Relaxed surfaces of Cu3VO4 (I-42m)

Miller indices refer to the conventional cell with roughly a = 4.6 Å, c = 9.0 Å. A slab's termination, or an adsorbate's site, needn't be the most stable one. Unless it was free, the lattice is the bulk crystal's, which may come from another functional.

A (110) slab (12 Cu, 16 O and 4 V atoms), relaxed in r2SCAN+rVV10 with the first 12 atoms held:
32
Lattice="5.4699 0 0 -1.7383 5.1864 0 0 0 27.3386" pbc="T T F"
V 0 0 12.072
O 1.661 0.577 12.072
Cu 1.866 2.593 12.072
O 3.712 3.429 12.072
O 4.649 0.59 13.51
Cu 2.735 0 13.669
Cu -0.869 2.593 13.669
O 1.045 3.184 13.828
Cu 0 0 15.267
O 1.846 0.835 15.267
V 1.866 2.593 15.267
O 3.526 3.17 15.267
O 0.942 2.461 7.237
Cu -0.668 2.855 7.852
O 3.241 3.488 8.452
V 1.866 2.408 8.658
O 2.155 0.745 8.984
Cu -1.207 4.953 9.118
O 1.234 3.069 10.183
O 4.717 0.659 10.643
Cu 1.135 5.044 10.639
Cu -0.562 2.818 10.719
Cu 3.043 0.225 16.62
Cu -0.73 2.451 16.7
O 1.113 3.252 16.696
O 4.838 0.475 17.155
Cu 2.397 2.36 18.22
O 4.021 3.339 18.355
V 3.732 5.002 18.681
O 1.375 0.895 18.887
Cu 2.936 0.262 19.486
O 2.808 5.054 20.101

A (112) slab (12 Cu, 16 O and 4 V atoms), relaxed in r2SCAN+rVV10 with the first 12 atoms held:
32
Lattice="5.4699 0 0 0 6.3893 0 0 0 24.6878" pbc="T T F"
Cu 1.738 0 11.631
Cu 4.473 1.597 11.631
V 1.738 3.195 11.631
Cu 4.473 4.792 11.631
O 2.559 1.756 12.221
O 0.078 3.195 12.208
O 2.559 4.633 12.221
O 5.362 0 12.466
V 5.342 0 14.224
Cu 2.607 1.597 14.224
Cu 5.342 3.195 14.224
Cu 2.607 4.792 14.224
O 3.134 0 7.282
V 3.213 0 8.866
Cu 3.98 3.195 9.393
O 4.172 1.368 9.511
Cu 0.588 1.772 9.474
Cu 0.588 4.617 9.474
O 4.172 5.021 9.511
O 1.57 0 9.563
O 1.843 3.195 9.858
O 3.683 0 14.698
O 0.707 1.442 14.82
O 0.707 4.948 14.82
O 3.386 3.195 15.144
Cu 0.213 1.833 16.65
Cu 0.213 4.556 16.65
V 3.174 3.195 16.891
O 1.513 3.195 17.276
Cu 3.974 0 17.434
O 3.985 1.792 17.559
O 3.985 4.597 17.559

A (101) slab (18 Cu, 24 O and 6 V atoms), relaxed in r2SCAN+rVV10 with the first 18 atoms held:
48
Lattice="5.4699 0 0 -1.7383 8.2293 0 0 0 26.6402" pbc="T T F"
Cu 3.604 0.846 11.307
Cu 0 4.961 11.307
O 1.758 0.32 11.955
O 3.624 4.434 11.955
Cu 0.869 2.086 12.313
Cu 2.735 6.201 12.313
O 4.425 1.838 12.872
O 0.821 5.952 12.872
V 3.604 3.326 13.32
V 0 7.441 13.32
O 1.944 2.963 13.768
O 3.809 7.077 13.768
Cu 4.473 0.452 14.327
Cu 0.869 4.567 14.327
O 4.425 4.071 14.685
O 0.821 8.186 14.685
Cu 1.738 1.692 15.333
Cu 3.604 5.807 15.333
O 2.064 7.667 7.778
Cu -0.03 0.207 8.061
O 0.012 3.824 8.132
Cu 3.148 1.067 8.627
O 2.731 5.055 8.607
O 1.236 1.343 8.666
Cu -0.932 5.433 8.78
V 2.144 6.59 9.17
V 0.167 2.657 9.284
O 0.494 6.289 9.696
O 3.989 2.267 9.864
Cu 2.872 3.971 10.195
Cu -0.877 7.474 10.347
O 0.999 3.308 10.7
O 2.73 7.379 10.689
O 1.779 5.299 15.946
O -0.182 1.323 15.971
Cu 0.714 6.917 16.318
Cu 4.728 3.238 16.44
O 2.732 2.846 16.81
O -1.226 7.007 16.884
V 5.21 0.291 17.401
V 1.811 4.241 17.387
Cu -0.738 5.437 17.833
O 3.5 0.071 17.874
Cu 2.136 1.496 17.963
O 0.211 3.844 17.997
Cu 1.899 6.613 18.563
O 0.583 0.849 18.728
O 2.731 4.983 18.66

A (101) slab (18 Cu, 24 O and 6 V atoms), relaxed in r2SCAN+rVV10 with the first 18 atoms held:
48
Lattice="4.5179 0 0 0 9.9634 0 0 0 26.6402" pbc="T T F"
Cu 2.259 2.933 11.307
Cu 0 7.915 11.307
O 3.501 1.469 11.955
O 1.242 6.451 11.955
Cu 0 4.912 12.313
Cu 2.259 9.893 12.313
O 1.017 3.271 12.872
O 3.276 8.253 12.872
V 0 1.909 13.32
V 2.259 6.89 13.32
O 1.017 0.547 13.768
O 3.276 5.528 13.768
Cu 2.259 3.887 14.327
Cu 0 8.869 14.327
O 3.501 2.349 14.685
O 1.242 7.33 14.685
Cu 2.259 0.884 15.333
Cu 0 5.866 15.333
O 1.603 8.732 7.615
Cu 0.204 9.84 7.978
O 3.172 3.534 8.126
Cu 0.893 7.12 8.083
Cu 2.159 2.005 8.848
O 0.647 5.484 8.765
O 3.309 0.511 8.925
V 4.184 4.15 9.287
V 2.314 9.021 9.277
O 0.756 2.873 9.835
O 3.297 7.707 9.779
Cu 2.078 6.144 10.06
Cu 0.415 1.057 10.403
O 3.256 4.621 10.719
O 1.265 9.32 10.676
O 0.997 4.178 15.922
O 3.524 9.443 15.964
Cu 2.674 7.743 16.237
Cu 4.337 2.655 16.58
O 3.015 5.926 16.805
O 1.038 1.092 16.861
V 1.925 4.649 17.353
V 0.055 9.741 17.363
O 1.05 8.288 17.715
Cu 4.418 6.794 17.793
O 2.906 3.315 17.875
O 0.913 5.265 18.514
Cu 3.152 1.679 18.558
Cu 2.463 8.923 18.662
O 3.862 0.067 19.025

A (001) slab (9 Cu, 12 O and 3 V atoms), relaxed in r2SCAN+rVV10 with the first 10 atoms held:
24
Lattice="4.5179 0 0 0 4.5179 0 0 0 27.8803" pbc="T T F"
Cu 2.259 0 11.72
Cu 0 2.259 11.72
O 1.017 1.017 12.929
O 3.501 3.501 12.929
V 0 0 13.94
Cu 2.259 2.259 13.94
O 3.501 1.017 14.951
O 1.017 3.501 14.951
Cu 2.259 0 16.16
Cu 0 2.259 16.16
Cu 0 2.259 8.063
O 1.381 1.156 8.458
O 3.137 3.362 8.458
Cu 0 0 9.28
V 2.259 2.259 9.513
O 3.276 1.246 10.527
O 1.242 3.272 10.527
O 1.242 1.246 17.353
O 3.276 3.272 17.353
V 2.259 2.259 18.368
Cu 0 0 18.601
O 3.137 1.156 19.422
O 1.381 3.362 19.422
Cu 0 2.259 19.817

A (112) slab (18 Cu, 24 O and 6 V atoms), relaxed in r2SCAN+rVV10 with the first 20 atoms held:
48
Lattice="5.4699 0 0 0 6.3893 0 0 0 29.8741" pbc="T T F"
O 2.559 1.756 12.221
O 0.078 3.195 12.208
O 2.559 4.633 12.221
O 5.362 0 12.466
V 5.342 0 14.224
Cu 2.607 1.597 14.224
Cu 5.342 3.195 14.224
Cu 2.607 4.792 14.224
O 3.682 0 14.801
O 0.693 1.438 14.815
O 0.693 4.951 14.815
O 3.496 3.195 15.06
Cu 3.477 0 16.817
Cu 0.742 1.597 16.817
V 3.477 3.195 16.817
Cu 0.742 4.792 16.817
O 4.297 1.756 17.408
O 1.816 3.195 17.394
O 4.297 4.633 17.408
O 1.63 0 17.653
O 3.315 0 7.126
V 3.29 0 8.71
O 1.6 0 9.303
Cu 3.965 3.195 9.322
O 4.195 1.368 9.413
Cu 0.6 1.831 9.412
Cu 0.6 4.559 9.412
O 4.195 5.022 9.413
O 1.881 3.195 9.871
Cu 1.276 0 11.179
Cu 4.462 1.619 11.5
Cu 4.462 4.77 11.5
V 1.756 3.195 11.661
V 1.696 0 19.412
Cu 4.533 1.494 19.354
Cu 1.354 3.195 19.365
Cu 4.533 4.895 19.354
O 2.563 1.45 19.919
O 2.563 4.939 19.919
O 0.074 0 20.046
O 5.099 3.195 20.324
Cu 2.091 1.863 21.734
Cu 2.091 4.526 21.734
V 5.005 3.195 22.084
O 3.353 3.195 22.514
Cu 0.381 0 22.562
O 0.397 1.798 22.686
O 0.397 4.592 22.686

A (110) slab (18 Cu, 24 O and 6 V atoms), relaxed in r2SCAN+rVV10 with the first 14 atoms held:
48
Lattice="5.4699 0 0 -1.7383 5.1864 0 0 0 33.7279" pbc="T T F"
O 1.045 3.184 13.828
Cu 0 0 15.267
O 1.846 0.835 15.267
V 1.866 2.593 15.267
O 3.526 3.17 15.267
O 1.045 3.184 16.705
Cu 2.735 0 16.864
Cu -0.869 2.593 16.864
O 4.649 0.59 17.023
V 0 0 18.461
O 1.661 0.577 18.461
Cu 1.866 2.593 18.461
O 3.712 3.429 18.461
O 4.649 0.59 19.899
O 0.729 2.591 7.175
Cu -0.894 2.989 7.771
O 3.029 3.591 8.445
V 1.624 2.544 8.612
O 1.891 0.89 9.001
Cu -1.465 5.081 9.127
O 0.908 3.264 10.068
Cu 2.618 0.094 10.704
O 4.5 0.804 10.671
Cu -0.861 2.977 10.727
Cu 1.364 2.99 11.93
V 5.26 0.16 12.109
O 1.417 0.836 12.111
O 3.386 3.557 12.055
Cu -0.899 2.852 13.477
Cu 0.782 5.139 13.455
O 4.472 0.724 13.567
O 0.868 3.317 20.16
Cu 2.705 0.259 20.25
Cu 4.386 2.546 20.273
V 1.655 2.753 21.619
O 3.283 3.429 21.617
O 1.52 0.964 21.673
Cu 4.968 0.397 21.798
Cu 2.743 0.384 23.001
Cu 4.484 2.687 23.024
O 0.896 3.397 23.057
O 4.512 0.671 23.66
Cu 2.139 2.487 24.601
O 3.757 3.483 24.727
V 3.489 5.137 25.116
O 1.163 0.997 25.283
Cu 2.71 0.396 25.957
O 2.594 5.185 26.553

A (101) slab (30 Cu, 40 O and 10 V atoms), relaxed in r2SCAN+rVV10 with the first 30 atoms held:
80
Lattice="5.4699 0 0 -1.7383 8.2293 0 0 0 34.6937" pbc="T T F"
O 1.944 2.963 13.768
O 3.809 7.077 13.768
Cu 4.473 0.452 14.327
Cu 0.869 4.567 14.327
O 4.425 4.071 14.685
O 0.821 8.186 14.685
Cu 1.738 1.692 15.333
Cu 3.604 5.807 15.333
O -0.108 1.166 15.982
O 1.758 5.28 15.982
Cu 4.473 2.932 16.34
Cu 0.869 7.047 16.34
O 2.559 2.684 16.899
O -1.045 6.798 16.899
V 5.342 0.058 17.347
V 1.738 4.172 17.347
O 0.078 3.809 17.795
O 1.944 7.923 17.795
Cu 2.607 1.298 18.354
Cu -0.997 5.413 18.354
O 0.693 0.802 18.712
O 2.559 4.917 18.712
Cu -0.127 2.538 19.36
Cu 1.738 6.653 19.36
O 3.496 2.012 20.009
O -0.108 6.126 20.009
Cu 2.607 3.778 20.367
Cu -0.997 7.893 20.367
O 0.693 3.53 20.926
O 2.559 7.644 20.926
O 1.941 7.902 7.84
Cu 5.313 0.449 8.107
O -0.142 4.108 8.123
Cu 2.991 1.327 8.608
O 1.1 1.65 8.584
O 2.561 5.282 8.665
Cu -1.096 5.686 8.782
V 2.004 6.834 9.234
V 0.041 2.931 9.26
O 0.336 6.547 9.703
O 3.867 2.528 9.848
Cu 2.819 4.321 10.318
Cu -1.082 7.641 10.406
O 0.882 3.587 10.672
O 2.533 7.711 10.743
Cu 3.265 1.245 11.23
Cu -0.181 5.268 11.271
O 1.683 0.349 11.971
Cu 0.952 2.214 12.051
O 3.628 4.477 12.084
Cu 2.812 6.288 12.064
O 4.506 1.853 12.869
O 0.883 5.999 12.881
V -0.004 7.447 13.329
V 3.615 3.278 13.358
V -0.163 4.993 21.33
V 3.501 0.92 21.386
O 1.836 0.563 21.811
O 3.646 4.704 21.811
Cu 0.728 2.099 22.427
O 0.736 5.752 22.616
Cu 2.618 6.379 22.64
O 4.27 1.721 22.765
Cu 3.433 3.567 23.473
Cu 0.381 7.499 23.464
O 3.882 7.06 23.945
O 1.593 3.018 24.004
Cu 4.394 0.335 24.257
Cu 1.219 5.028 24.403
O -0.773 4.557 24.835
O 2.441 0.531 24.986
V 3.771 5.961 25.369
V 1.597 2.022 25.46
Cu 1.245 7.175 25.876
O -0.097 1.781 25.964
Cu 4.037 3.225 25.989
O 2.17 5.567 25.999
Cu 0.055 0.072 26.583
O -0.792 6.696 26.649
O 2.446 2.656 26.743

A (101) slab (30 Cu, 40 O and 10 V atoms), relaxed in r2SCAN+rVV10 with the first 30 atoms held:
80
Lattice="4.5179 0 0 0 9.9634 0 0 0 34.6937" pbc="T T F"
O 1.017 0.547 13.768
O 3.276 5.528 13.768
Cu 2.259 3.887 14.327
Cu 0 8.869 14.327
O 3.501 2.349 14.685
O 1.242 7.33 14.685
Cu 2.259 0.884 15.333
Cu 0 5.866 15.333
O 1.242 4.402 15.982
O 3.501 9.384 15.982
Cu 0 2.863 16.34
Cu 2.259 7.845 16.34
O 1.017 1.222 16.899
O 3.276 6.204 16.899
V 2.259 4.842 17.347
V 0 9.823 17.347
O 3.276 3.48 17.795
O 1.017 8.461 17.795
Cu 2.259 1.839 18.354
Cu 0 6.82 18.354
O 3.501 0.3 18.712
O 1.242 5.282 18.712
Cu 0 3.817 19.36
Cu 2.259 8.799 19.36
O 1.242 2.353 20.009
O 3.501 7.335 20.009
Cu 0 0.814 20.367
Cu 2.259 5.796 20.367
O 3.276 4.155 20.926
O 1.017 9.137 20.926
O 1.47 8.556 7.684
O 3.049 3.249 8.105
Cu 0.739 6.934 8.079
Cu 0.062 9.642 8.054
O 0.468 5.256 8.641
Cu 2.025 1.772 8.892
O 3.185 0.292 9.033
V 4.043 3.924 9.245
V 2.147 8.83 9.367
O 0.635 2.689 9.837
O 3.074 7.46 9.806
Cu 1.728 5.827 10.109
Cu 0.345 0.864 10.472
O 3.068 4.398 10.655
O 1.095 9.085 10.77
Cu 4.4 7.411 11.139
Cu 2.115 2.672 11.374
O 3.522 1.425 11.97
Cu 4.338 4.943 12.032
O 1.241 6.38 12.048
Cu 2.195 9.929 12.207
O 0.921 3.363 12.889
O 3.266 8.265 12.854
V 0.012 1.927 13.331
V 2.284 6.902 13.345
V 0.025 7.763 21.349
V 2.271 2.775 21.363
O 3.18 1.338 21.805
O 1.007 6.4 21.84
Cu 4.454 4.736 22.487
O 3.499 8.285 22.646
O 1.263 3.277 22.724
Cu 2.079 9.722 22.662
Cu 4.374 2.03 23.32
Cu 2.141 7.254 23.554
O 3.353 5.58 23.924
O 0.809 0.304 24.039
Cu 2.604 3.838 24.222
Cu 3.987 8.838 24.585
O 2.894 2.013 24.857
O 0.815 7.205 24.888
V 4.406 5.835 25.327
V 1.784 0.777 25.449
O 0.926 4.41 25.661
Cu 4.284 2.929 25.802
O 2.727 9.409 26.053
O 0.79 1.453 26.589
Cu 2.321 5.023 26.64
Cu 2.998 7.731 26.615
O 3.729 6.109 27.009

A (116) slab (24 Cu, 32 O and 8 V atoms), relaxed in r2SCAN+rVV10 with the first 32 atoms held:
64
Lattice="6.3893 0 0 0 10.5625 0 0 0 26.8251" pbc="T T F"
O 1.756 9.955 11.062
O 4.633 9.955 11.062
O 0 4.902 11.175
O 3.195 4.613 11.309
Cu 1.597 1.35 11.488
Cu 4.792 1.35 11.488
V 0 6.632 11.488
Cu 3.195 6.632 11.488
O 1.438 7.057 12.405
O 4.951 7.057 12.405
O 3.195 2.003 12.518
O 0 1.714 12.652
Cu 0 3.733 12.831
V 3.195 3.733 12.831
Cu 1.597 9.014 12.831
Cu 4.792 9.014 12.831
O 1.756 4.158 13.748
O 4.633 4.158 13.748
O 0 9.667 13.861
O 3.195 9.378 13.995
V 0 0.834 14.173
Cu 3.195 0.834 14.173
Cu 1.597 6.115 14.173
Cu 4.792 6.115 14.173
O 1.438 1.259 15.091
O 4.951 1.259 15.091
O 3.195 6.768 15.204
O 0 6.479 15.337
Cu 1.597 3.217 15.516
Cu 4.792 3.217 15.516
Cu 0 8.498 15.516
V 3.195 8.498 15.516
O 0.864 2.469 7.013
Cu 4.849 10.536 8.198
O 0.259 0.124 8.315
V 0.478 1.879 8.431
O 3.113 10.348 8.633
O 5.413 2.738 9.058
Cu 3.687 2.065 9.2
Cu 1.626 7.434 9.507
O 1.85 2.199 9.603
O 3.37 7.796 9.811
Cu 0.058 9.453 9.832
O 6.258 7.47 9.96
V 3.202 9.518 10.13
Cu 4.722 3.836 10.437
Cu 1.339 3.787 10.469
O 4.632 8.953 16.325
O 6.375 3.903 16.422
O 1.767 9.114 16.456
Cu 4.519 0.336 16.734
Cu 2.021 0.545 16.741
O 3.182 3.373 16.767
V 6.334 5.567 16.847
Cu 3.049 5.567 17.005
Cu 1.546 7.643 17.503
O 4.869 6.063 17.678
O 1.325 5.884 17.907
O 3.285 0.747 18.125
V 3.073 2.479 18.303
Cu 4.596 4.682 18.819
O 1.567 2.725 18.987
Cu 6.181 2.79 19.124
O 4.383 2.976 19.444

A (001) slab (15 Cu, 20 O and 5 V atoms), relaxed in r2SCAN+rVV10 with the first 14 atoms held:
40
Lattice="4.5179 0 0 0 4.5179 0 0 0 36.7604" pbc="T T F"
O 3.501 1.017 14.951
O 1.017 3.501 14.951
Cu 2.259 0 16.16
Cu 0 2.259 16.16
O 1.242 1.242 17.369
O 3.276 3.276 17.369
Cu 0 0 18.38
V 2.259 2.259 18.38
O 3.276 1.242 19.391
O 1.242 3.276 19.391
Cu 2.259 0 20.6
Cu 0 2.259 20.6
O 1.017 1.017 21.809
O 3.501 3.501 21.809
Cu 0 2.259 7.999
O 1.382 1.156 8.394
O 3.136 3.362 8.394
Cu 0 0 9.225
V 2.259 2.259 9.447
O 3.283 1.248 10.461
O 1.235 3.269 10.461
Cu 2.259 0 11.645
Cu 0 2.259 11.676
O 0.993 0.982 12.911
O 3.525 3.535 12.911
Cu 2.259 2.259 13.486
V 0 0 13.983
V 0 0 22.778
Cu 2.259 2.259 23.275
O 3.525 0.982 23.85
O 0.993 3.535 23.85
Cu 2.259 0 25.116
Cu 0 2.259 25.084
O 1.235 1.248 26.299
O 3.283 3.269 26.299
V 2.259 2.259 27.313
Cu 0 0 27.536
O 3.136 1.156 28.367
O 1.382 3.362 28.367
Cu 0 2.259 28.762

A (116) slab (36 Cu, 48 O and 12 V atoms), relaxed in r2SCAN+rVV10 with the first 34 atoms held:
96
Lattice="6.3893 0 0 0 10.5625 0 0 0 32.1968" pbc="T T F"
O 1.756 4.158 13.748
O 4.633 4.158 13.748
O 0 9.667 13.861
O 3.195 9.378 13.995
V 0 0.834 14.173
Cu 3.195 0.834 14.173
Cu 1.597 6.115 14.173
Cu 4.792 6.115 14.173
O 1.438 1.259 15.091
O 4.951 1.259 15.091
O 3.195 6.768 15.204
O 0 6.479 15.337
Cu 1.597 3.217 15.516
Cu 4.792 3.217 15.516
Cu 0 8.498 15.516
V 3.195 8.498 15.516
O 1.756 8.923 16.434
O 4.633 8.923 16.434
O 0 3.869 16.547
O 3.195 3.581 16.68
Cu 1.597 0.318 16.859
Cu 4.792 0.318 16.859
V 0 5.599 16.859
Cu 3.195 5.599 16.859
O 1.438 6.024 17.777
O 4.951 6.024 17.777
O 3.195 0.971 17.89
O 0 0.682 18.023
Cu 0 2.701 18.202
V 3.195 2.701 18.202
Cu 1.597 7.982 18.202
Cu 4.792 7.982 18.202
O 1.756 3.126 19.119
O 4.633 3.126 19.119
O 0.894 2.736 6.937
Cu 4.942 0.184 8.148
O 0.343 0.381 8.249
V 0.484 2.154 8.351
O 3.213 0.053 8.644
O 5.406 3.02 8.938
Cu 3.715 2.208 9.1
O 1.857 2.49 9.523
Cu 1.619 7.706 9.595
O 3.387 8.031 9.827
Cu 0.129 9.779 9.841
O 6.259 7.767 10.074
V 3.295 9.763 10.139
Cu 4.691 3.984 10.39
Cu 1.426 4.125 10.441
O 1.849 10.239 11.034
O 4.757 10.228 11.036
Cu 1.323 1.703 11.238
O 6.362 5.13 11.169
Cu 4.714 1.625 11.44
O 3.232 4.77 11.351
Cu 3.128 6.8 11.418
V 6.331 6.853 11.561
Cu 6.323 3.639 12.449
O 3.124 2.054 12.532
O 1.375 7.217 12.513
O 4.887 7.191 12.482
O 0.002 1.707 12.65
Cu 1.623 9.236 12.686
Cu 4.724 9.222 12.708
V 3.192 3.777 12.839
O 0.017 8.677 19.239
O 3.197 8.604 19.281
V 0.023 10.396 19.548
Cu 1.841 5.027 19.592
Cu 4.532 5.025 19.566
Cu 3.215 0.14 19.812
O 5.034 0.345 20.492
O 1.396 0.363 20.492
O 6.379 5.434 20.485
O 3.197 6.051 20.51
Cu 6.187 7.342 20.8
V 3.227 7.759 20.814
Cu 4.472 2.372 20.99
Cu 1.837 2.468 20.983
O 6.343 2.919 21.629
O 1.761 8.25 21.738
O 4.653 8.169 21.677
V 6.305 4.573 22.021
Cu 4.5 10.132 22.158
Cu 2.001 10.203 22.155
O 3.127 2.393 22.412
Cu 3.041 4.841 22.732
Cu 1.416 6.765 22.711
O 4.871 4.998 22.955
O 1.241 4.988 23.127
O 3.264 10.307 23.584
V 3.09 1.453 23.905
Cu 4.713 3.64 24.181
O 1.614 1.676 24.664
Cu 6.233 1.765 24.732
O 4.441 1.996 24.972

A (103) slab (15 Cu, 20 O and 5 V atoms), relaxed in r2SCAN+rVV10 with the first 15 atoms held:
40
Lattice="4.5179 0 0 -2.259 8.1019 0 0 0 27.2696" pbc="T T F"
O 1.017 0.059 11.447
Cu 0 1.76 11.778
O 1.242 3.274 12.232
Cu 0 4.867 12.397
O 1.242 6.459 12.562
Cu 0 7.973 13.016
O 3.276 1.572 13.347
V 2.259 2.977 13.635
O 3.276 4.382 13.923
Cu 2.259 6.083 14.254
O -1.017 7.597 14.708
Cu 0 1.088 14.873
O 1.242 2.68 15.038
Cu 0 4.194 15.492
O 1.017 5.895 15.823
O -0.395 3.037 7.053
Cu 2.77 3.922 7.869
O 1.334 1.094 8.229
V 0.367 2.536 8.475
Cu -2.088 7.856 8.687
O 1.339 3.965 8.998
Cu 0.051 5.204 9.607
O 1.192 6.954 9.712
O 3.791 2.155 9.828
Cu 2.355 0.676 10.046
Cu 2.493 3.169 10.791
O -1.299 5.334 10.904
V 2.242 6.759 11.169
V -0.019 7.26 16.119
O 3.19 0.594 16.307
Cu 2.379 2.605 16.774
O -0.894 4.004 17.267
Cu 0.023 0.968 17.514
O -1.12 7.168 17.515
Cu 2.317 5.535 17.881
O 1.178 2.151 18.282
V 0.117 3.504 18.717
Cu 0.039 6.308 18.676
O 1.098 4.931 19.212
O 3.65 3.082 19.885

A (102) slab (21 Cu, 28 O and 7 V atoms), relaxed in r2SCAN+rVV10 with the first 24 atoms held:
56
Lattice="4.5179 0 0 0 12.669 0 0 0 26.9279" pbc="T T F"
O 1.242 7.819 11.731
O 1.017 1.324 11.889
Cu 0 3.057 11.881
Cu 0 6.224 11.881
Cu 0 9.392 11.881
O 1.017 11.125 11.872
V 0 12.559 11.881
O 1.242 4.63 12.03
O 3.501 12.542 13.314
Cu 2.259 1.446 13.464
O 3.276 3.179 13.456
V 2.259 4.613 13.464
O 3.276 6.047 13.472
Cu 2.259 7.781 13.464
Cu 2.259 10.948 13.464
O 3.501 9.353 13.614
O 1.242 4.597 14.898
Cu 0 3.002 15.047
Cu 0 6.169 15.047
O 1.017 7.903 15.039
V 0 9.337 15.047
Cu 0 12.504 15.047
O 1.017 10.771 15.056
O 1.242 1.408 15.197
O 3.374 3.099 7.524
O 0.751 1.475 8.709
V 4.339 2.978 8.783
O 1.136 7.993 8.936
Cu 0.378 12.251 8.929
O 0.799 4.418 9.015
Cu 0.587 6.223 8.968
Cu 0.318 9.826 9.162
Cu 2.217 1.08 9.797
Cu 2.271 11.05 9.873
Cu 2.397 4.607 10.222
O 3.27 2.833 10.263
O 3.249 6.437 10.294
V 2.236 7.87 10.281
O 3.232 9.339 10.286
O 3.491 12.523 10.457
O 3.491 9.373 16.471
V 2.236 1.357 16.647
O 3.249 2.789 16.634
O 3.232 12.557 16.642
Cu 2.397 4.619 16.706
O 3.27 6.394 16.665
Cu 2.217 8.147 17.131
Cu 2.271 10.845 17.055
Cu 0.318 12.069 17.766
O 0.799 4.808 17.913
O 1.136 1.234 17.992
Cu 0.587 3.004 17.96
Cu 0.378 9.644 17.999
V 4.339 6.249 18.145
O 0.751 7.751 18.219
O 3.374 6.128 19.404
